Relaxed surfaces of Zn (P63/mmc)

Miller indices refer to the conventional cell with roughly a = 2.6 Å, c = 5.0 Å. A slab's termination, or an adsorbate's site, needn't be the most stable one. Unless it was free, the lattice is the bulk crystal's, which may come from another functional.

A (0001) slab (Zn6), relaxed in r2SCAN:
6
Lattice="2.623 0 0 -1.3115 2.2716 0 0 0 25.9722" pbc="T T F"
Zn 0 1.514 7.104
Zn 1.311 0.757 9.528
Zn 0 1.514 11.839
Zn 1.311 0.757 14.133
Zn 0 1.514 16.444
Zn 1.311 0.757 18.869
